Relaxed surfaces of FeNi9Ga2 (P4/mmm)

Miller indices refer to the conventional cell with roughly a = 3.5 Å, c = 10.6 Å. A slab's termination, or an adsorbate's site, needn't be the most stable one. Unless it was free, the lattice is the bulk crystal's, which may come from another functional.

A (113) slab with CO added as an adsorbate (CFe4Ga8Ni36O, net moment 26.2 μB), relaxed in RPBE with the first 24 atoms held:
50
Lattice="5.1045 0 0 2.5522 13.2299 0 0 0 20.4376" pbc="T T F"
Ga 5.104 2.937 5.731
Ga 2.552 7.329 5.735
Ni 1.276 0.695 5.904
Ni 3.829 0.695 5.904
Ni 2.552 2.916 5.895
Ni 1.28 5.136 5.906
Ni 3.825 5.136 5.906
Ni 5.104 7.36 5.928
Ni 3.827 9.563 5.907
Ni 6.382 9.563 5.907
Ni 2.552 11.733 5.896
Fe 5.104 11.74 5.911
Ni 5.104 1.464 7.935
Ni 1.268 3.65 7.921
Ni 3.837 3.65 7.921
Ni 2.552 5.888 7.929
Fe 2.552 10.279 7.905
Ni 5.104 10.271 7.93
Ni 3.835 12.444 7.916
Ni 6.374 12.444 7.916
Ga 2.552 1.451 7.954
Ga 5.104 5.868 7.954
Ni 3.819 8.103 7.959
Ni 6.39 8.103 7.959
Ni 1.277 2.198 10.017
Ni 3.827 2.198 10.017
Ga 2.552 4.392 10.002
Ni 5.104 4.391 10.014
Ni 1.284 6.625 10.024
Ni 3.821 6.625 10.024
Ni 2.552 8.807 10.004
Fe 5.104 8.794 10.033
Ni 3.838 10.973 9.978
Ni 6.371 10.973 9.978
Ga 2.552 13.212 9.979
Ni 5.104 13.184 10.003
Ni 1.287 0.7 12.022
Ni 3.818 0.7 12.022
Ni 5.104 7.332 12.03
Fe 2.552 7.378 12.018
Ni 3.833 9.514 12.03
Ni 6.376 9.514 12.03
Ni 2.552 11.717 12.007
Ni 2.552 2.945 12.142
Ga 5.104 2.879 12.145
Ni 1.287 5.137 12.112
Ni 3.818 5.137 12.112
Ga 5.104 11.742 12.203
C 2.552 4.472 13.442
O 2.552 4.457 14.633
